Relaxed structures: Fm-3m CaSe(100) on Fd-3m ZnCr2O4(100)

2 cells of CaSe(100) on 1 of ZnCr2O4(100), with [010] along [011]; the film is strained by −0.4% and −1.5% in the plane and +0.5% along its normal. The learned potential PET-MAD placed the film on the substrate, for up to three pairs of terminations. DFT then relaxed up to 6 Å on each side of the interface, with the rest of the substrate held and the rest of the film rigid, and the same atoms of each slab alone.

The interface (14 Ca, 18 Cr, 36 O, 14 Se and 9 Zn atoms), relaxed in r2SCAN+rVV10:
91
Lattice="5.8641 0 0 -0.0701 5.8637 0 0 0 53.76" pbc="T T F"
O 5.64 0.024 7.392
O 0.963 3.127 7.488
Cr 0.5 1.507 7.796
Zn 0.007 4.417 8.487
O 1.57 1.398 9.55
O 4.154 1.536 9.569
Cr 2.834 2.919 9.721
O 4.186 4.396 9.708
Cr 2.992 0.053 9.792
O 1.605 4.447 9.81
Zn 5.77 1.459 10.724
O 2.877 3.068 11.691
O 2.907 5.735 11.725
Cr 1.42 4.415 11.78
Cr 4.354 4.374 11.759
O 5.822 3.061 11.86
O -0.068 5.73 11.864
Zn 2.916 1.482 12.838
O 1.291 4.415 13.758
O 4.468 4.38 13.758
Cr 0 0 13.857
Cr -0.035 2.932 13.857
O 4.503 1.449 13.957
O 1.326 1.483 13.957
Zn 2.88 4.398 14.9
O 5.845 0.122 15.844
O -0.016 2.809 15.844
Cr 1.448 1.466 15.943
Cr 4.381 1.466 15.943
O 2.913 0.122 16.042
O 2.916 2.809 16.042
Zn -0.052 4.398 16.986
O 1.571 1.449 17.929
O 4.258 1.483 17.929
Cr 2.932 0 18.029
Cr 2.897 2.932 18.029
O 1.536 4.38 18.128
O 4.223 4.415 18.128
Zn -0.018 1.466 19.071
O 2.878 3.054 20.015
O 2.881 5.741 20.015
Cr 1.413 4.398 20.114
Cr 4.346 4.398 20.114
O 5.81 3.054 20.214
O -0.051 5.741 20.214
Zn 2.967 1.468 21.168
O 1.301 4.429 22.089
O 4.494 4.391 22.084
Cr 0.011 0.01 22.205
Cr -0.022 2.942 22.195
O 1.346 1.498 22.291
O 4.541 1.454 22.305
Zn 2.912 4.49 23.226
O 0.037 2.821 24.149
O 0.035 0.15 24.213
Cr 1.542 1.469 24.2
O 2.939 0.208 24.302
Cr 4.386 1.493 24.349
O 2.929 2.856 24.325
Zn 0.376 4.414 25.187
O 4.333 1.888 26.208
Cr 3.33 3.402 26.206
O 1.733 4.218 26.416
Se 4.466 4.419 28.263
Ca 4.613 1.462 28.397
Se 1.649 1.543 28.486
Ca 1.519 4.515 28.58
Se 4.59 1.532 31.42
Ca 1.659 1.555 31.412
Se 1.597 4.484 31.486
Ca 4.525 4.462 31.452
Se 1.651 1.549 34.404
Ca 4.583 1.549 34.404
Ca 1.616 4.481 34.404
Se 4.548 4.481 34.404
Ca 1.651 1.549 37.38
Se 4.583 1.549 37.38
Se 1.616 4.481 37.38
Ca 4.548 4.481 37.38
Se 1.651 1.549 40.356
Ca 4.583 1.549 40.356
Ca 1.616 4.481 40.356
Se 4.548 4.481 40.356
Ca 1.657 1.553 43.342
Se 4.585 1.552 43.304
Se 1.618 4.483 43.304
Ca 4.554 4.485 43.342
Ca 4.586 1.552 46.208
Ca 1.619 4.484 46.208
Se 1.654 1.553 46.325
Se 4.551 4.485 46.325

The strained slab of Fm-3m CaSe(100) alone (14 Ca and 14 Se atoms), relaxed in r2SCAN+rVV10:
28
Lattice="5.8641 0 0 -0.0701 5.8637 0 0 0 32" pbc="T T F"
Se 1.719 1.643 7.059
Se 4.617 4.575 7.058
Ca 4.653 1.642 7.174
Ca 1.684 4.573 7.174
Ca 1.719 1.641 10.035
Ca 4.616 4.574 10.034
Se 4.651 1.642 10.077
Se 1.684 4.574 10.077
Se 1.719 1.641 13.021
Ca 4.651 1.641 13.021
Ca 1.684 4.573 13.021
Se 4.616 4.573 13.021
Ca 1.719 1.641 15.997
Se 4.651 1.641 15.997
Se 1.684 4.573 15.997
Ca 4.616 4.573 15.997
Se 1.719 1.641 18.973
Ca 4.651 1.641 18.973
Ca 1.684 4.573 18.973
Se 4.616 4.573 18.973
Se 4.653 1.644 21.92
Se 1.686 4.575 21.92
Ca 1.725 1.645 21.958
Ca 4.622 4.577 21.958
Ca 4.654 1.644 24.824
Ca 1.687 4.576 24.824
Se 1.722 1.645 24.942
Se 4.619 4.577 24.942

The interface (14 Ca, 18 Cr, 36 O, 14 Se and 9 Zn atoms), relaxed in r2SCAN+rVV10:
91
Lattice="5.8641 0 0 -0.0701 5.8637 0 0 0 53.76" pbc="T T F"
O 0.386 0.128 7.316
O 2.293 2.94 7.712
Cr 1.266 1.533 7.786
Zn -0.014 4.917 8.792
Cr 2.898 3.001 9.521
O 4.161 1.53 9.646
O 1.526 1.418 9.724
O 4.214 4.498 9.749
O 1.581 4.51 9.876
Cr 2.959 0.134 9.962
Zn 5.731 1.479 10.803
O 2.897 3.095 11.686
Cr 1.427 4.387 11.843
Cr 4.345 4.372 11.844
O 2.903 5.741 11.841
O 5.818 3.069 11.935
O 5.789 5.723 11.933
Zn 2.915 1.546 12.884
O 1.291 4.415 13.826
O 4.468 4.38 13.826
Cr 0 0 13.925
Cr -0.035 2.932 13.925
O 4.503 1.449 14.025
O 1.326 1.483 14.025
Zn 2.88 4.398 14.968
O 5.845 0.122 15.912
O -0.016 2.809 15.912
Cr 1.448 1.466 16.011
Cr 4.381 1.466 16.011
O 2.913 0.122 16.11
O 2.916 2.809 16.11
Zn -0.052 4.398 17.054
O 1.571 1.449 17.997
O 4.258 1.483 17.997
Cr 2.932 0 18.097
Cr 2.897 2.932 18.097
O 1.536 4.38 18.196
O 4.223 4.415 18.196
Zn -0.018 1.466 19.14
O 2.878 3.054 20.083
O 2.881 5.741 20.083
Cr 1.413 4.398 20.182
Cr 4.346 4.398 20.182
O 5.81 3.054 20.282
O -0.051 5.741 20.282
Zn 2.866 1.467 21.226
O 1.266 4.43 22.156
O 4.464 4.396 22.16
Cr 5.856 0.014 22.266
Cr 5.823 2.943 22.268
O 1.294 1.487 22.373
O 4.485 1.464 22.361
Zn 2.852 4.508 23.281
O 5.795 2.839 24.228
O 5.783 0.167 24.282
Cr 4.28 1.488 24.266
O 2.892 0.211 24.387
Cr 1.44 1.494 24.407
O 2.882 2.869 24.386
Zn 5.376 4.418 25.257
Cr 2.415 3.439 26.23
O 1.506 1.88 26.299
O 4.019 4.198 26.489
Se 1.266 4.44 28.287
Ca 1.206 1.483 28.477
Se 4.169 1.552 28.591
Ca 4.21 4.524 28.656
Se 1.213 1.559 31.504
Ca 4.142 1.579 31.497
Ca 1.202 4.489 31.536
Se 4.13 4.508 31.565
Ca 1.215 1.575 34.486
Se 4.147 1.575 34.486
Se 1.18 4.507 34.486
Ca 4.112 4.507 34.486
Se 1.215 1.575 37.462
Ca 4.147 1.575 37.462
Ca 1.18 4.507 37.462
Se 4.112 4.507 37.462
Ca 1.215 1.575 40.439
Se 4.147 1.575 40.439
Se 1.18 4.507 40.439
Ca 4.112 4.507 40.439
Se 1.217 1.578 43.386
Ca 4.153 1.579 43.424
Ca 1.186 4.511 43.424
Se 4.114 4.51 43.386
Ca 1.218 1.579 46.29
Ca 4.115 4.51 46.29
Se 4.15 1.579 46.407
Se 1.183 4.511 46.407
